Relaxed structures from a DFT study of the asymmetric 61.9° grain boundary (1 -5 5)/(-7 -1 1) (Σ17) in L12 Al3Lu

They can include metastable forms and reference structures, such as a clean host or a free molecule. Learned potentials proposed many of the starting structures, and made any amorphous part.

A form of the boundary (162 Al and 54 Lu atoms), relaxed in r2SCAN:
216
Lattice="5.883 0 -0.0006 2.9415 21.0066 0.0072 0.0037 2.3617 31.9305" pbc="T T T"
Al 2.942 2.047 0.238
Lu 5.883 2.036 0.231
Al 4.411 12.563 0.361
Al 7.355 12.564 0.361
Al 2.941 6.168 0.74
Lu 5.883 6.166 0.746
Al 4.407 16.701 0.993
Al 7.36 16.701 0.993
Al 2.942 10.288 1.439
Lu 5.883 10.291 1.451
Al 4.405 20.81 1.5
Al 7.362 20.809 1.499
Al 1.469 3.89 1.929
Al 4.416 3.889 1.931
Lu 5.882 14.417 2.14
Al 2.941 14.424 2.152
Al 1.472 8.023 2.514
Al 4.411 8.022 2.513
Lu 5.884 18.564 2.716
Al 2.942 18.555 2.751
Lu 2.942 1.665 3.204
Al 5.884 1.64 3.253
Al 4.41 12.125 3.253
Al 7.354 12.124 3.253
Lu 2.941 5.757 3.602
Al 5.883 5.758 3.582
Al 4.416 16.271 3.928
Al 7.351 16.271 3.927
Lu 2.941 9.834 4.337
Al 5.883 9.85 4.379
Al 4.401 20.448 4.479
Al 7.368 20.449 4.479
Al 1.46 3.519 4.872
Al 4.424 3.519 4.87
Al 5.883 13.937 5.02
Lu 2.942 13.936 5.078
Al 1.476 7.606 5.378
Al 4.405 7.606 5.379
Al 5.883 18.127 5.645
Lu 2.943 18.107 5.756
Al 7.366 11.549 6.18
Al 4.401 11.55 6.178
Al 2.942 1.379 6.305
Lu 5.884 1.407 6.405
Al 2.942 5.439 6.405
Lu 5.883 5.451 6.372
Al 4.429 15.786 6.851
Al 7.337 15.785 6.853
Al 4.58 20.095 7.191
Al 7.189 20.09 7.189
Al 2.941 9.205 7.334
Lu 5.882 9.196 7.379
Al 1.528 3.71 7.919
Al 4.355 3.709 7.919
Al 2.941 13.316 7.926
Lu 5.883 13.403 7.869
Al 1.584 6.839 8.307
Al 4.3 6.841 8.306
Lu 5.883 17.676 8.609
Al 2.941 17.397 8.767
Al 1.602 10.955 8.985
Al 4.281 10.955 8.985
Lu 2.942 20.33 9.463
Al 5.883 20.312 9.606
Lu 2.942 2.144 9.773
Al 5.884 2.226 9.784
Al 2.942 5.174 10.23
Lu 5.884 5.197 10.182
Al 4.335 13.235 10.235
Al 7.43 13.236 10.235
Lu 2.943 8.38 10.492
Al 4.412 15.822 10.504
Al 7.352 15.822 10.503
Al 5.884 8.188 10.715
Al 4.424 18.554 11.155
Al 7.343 18.553 11.155
Lu 5.883 11.123 11.492
Al 2.942 11.234 11.55
Al 4.399 21.501 11.659
Al 7.368 21.502 11.659
Al 1.477 3.404 12.036
Al 4.409 3.403 12.036
Al 5.883 13.994 12.411
Al 1.489 6.357 12.466
Al 4.397 6.357 12.466
Lu 2.941 14.08 12.497
Lu 5.883 16.823 12.974
Al 2.941 16.864 12.958
Al 1.488 9.217 13.104
Al 4.398 9.217 13.105
Lu 2.941 19.693 13.451
Al 5.882 19.692 13.457
Lu 2.942 1.585 13.9
Al 5.883 1.575 13.937
Al 4.415 12.098 13.959
Al 7.352 12.097 13.959
Al 2.943 4.481 14.332
Lu 5.885 4.475 14.327
Al 4.429 15.031 14.74
Al 7.335 15.031 14.74
Al 5.884 7.36 14.829
Lu 2.942 7.357 14.855
Al 4.418 17.886 15.289
Al 7.345 17.887 15.29
Al 2.942 10.247 15.549
Lu 5.884 10.232 15.564
Al 4.419 20.743 15.747
Al 7.346 20.743 15.747
Al 1.479 2.637 16.182
Al 4.406 2.637 16.182
Lu 2.941 13.148 16.365
Al 5.883 13.132 16.38
Al 1.48 5.493 16.64
Al 4.407 5.494 16.641
Al 2.941 16.019 17.101
Lu 5.883 16.023 17.074
Al 1.49 8.349 17.19
Al 4.396 8.348 17.19
Lu 2.94 18.905 17.602
Al 5.882 18.899 17.597
Al 1.473 11.282 17.971
Al 4.41 11.282 17.97
Al 2.941 21.805 17.993
Lu 5.883 21.795 18.03
Al 2.942 3.688 18.472
Lu 5.884 3.687 18.478
Al 4.427 14.163 18.825
Al 7.337 14.163 18.826
Al 5.884 6.516 18.972
Lu 2.942 6.557 18.956
Lu 5.884 9.299 19.433
Al 2.942 9.385 19.519
Al 4.428 17.023 19.463
Al 7.336 17.022 19.464
Al 4.416 19.977 19.894
Al 7.348 19.976 19.893
Al 1.457 1.878 20.271
Al 4.426 1.878 20.271
Al 5.883 12.146 20.379
Lu 2.942 12.257 20.438
Al 1.482 4.827 20.775
Al 4.401 4.826 20.774
Al 2.941 15.192 21.214
Al 1.473 7.558 21.427
Al 4.413 7.558 21.426
Lu 5.882 14.999 21.437
Al 1.395 10.144 21.695
Al 4.49 10.145 21.694
Lu 2.941 18.183 21.748
Al 5.882 18.206 21.7
Al 2.941 21.153 22.145
Lu 5.883 21.236 22.157
Al 2.942 3.067 22.324
Lu 5.883 3.05 22.467
Al 4.544 12.425 22.944
Al 7.223 12.424 22.945
Al 5.884 5.983 23.163
Lu 2.942 5.703 23.32
Al 4.525 16.539 23.624
Al 7.241 16.54 23.623
Al 5.884 10.063 24.004
Al 4.47 19.671 24.011
Al 7.297 19.67 24.011
Lu 2.941 9.977 24.06
Lu 2.943 14.184 24.55
Al 5.884 14.175 24.596
Al 1.636 3.289 24.74
Al 4.245 3.285 24.738
Al 1.488 7.595 25.077
Al 4.396 7.594 25.079
Al 5.883 17.941 25.525
Lu 2.941 21.972 25.525
Lu 2.942 17.929 25.558
Al 5.883 22 25.624
Al 1.459 11.831 25.749
Al 4.424 11.83 25.752
Lu 5.882 5.272 26.173
Al 2.942 5.252 26.284
Al 4.42 15.773 26.551
Al 7.348 15.773 26.552
Al 2.942 9.443 26.91
Lu 5.883 9.444 26.851
Al 4.401 19.861 27.059
Al 7.365 19.861 27.057
Al 1.457 2.931 27.451
Al 4.424 2.932 27.45
Al 2.942 13.53 27.55
Lu 5.884 13.546 27.592
Al 1.474 7.109 28.002
Al 4.409 7.108 28.001
Al 2.942 17.622 28.347
Lu 5.883 17.623 28.328
Al 1.471 11.256 28.676
Al 4.415 11.255 28.677
Al 2.941 21.74 28.677
Lu 5.883 21.714 28.725
Lu 2.941 4.816 29.213
Al 5.883 4.824 29.179
Al 4.414 15.358 29.417
Al 7.353 15.357 29.416
Lu 2.943 8.963 29.79
Al 5.884 8.956 29.778
Al 4.409 19.49 29.999
Al 7.356 19.489 30.001
Al 1.463 2.57 30.43
Al 4.42 2.57 30.43
Lu 2.942 13.088 30.479
Al 5.883 13.092 30.491
Al 1.465 6.679 30.936
Al 4.418 6.679 30.937
Lu 2.942 17.214 31.184
Al 5.884 17.212 31.19
Al 1.47 10.816 31.568
Al 4.414 10.817 31.569
Lu 2.942 21.343 31.699
Al 5.883 21.333 31.692
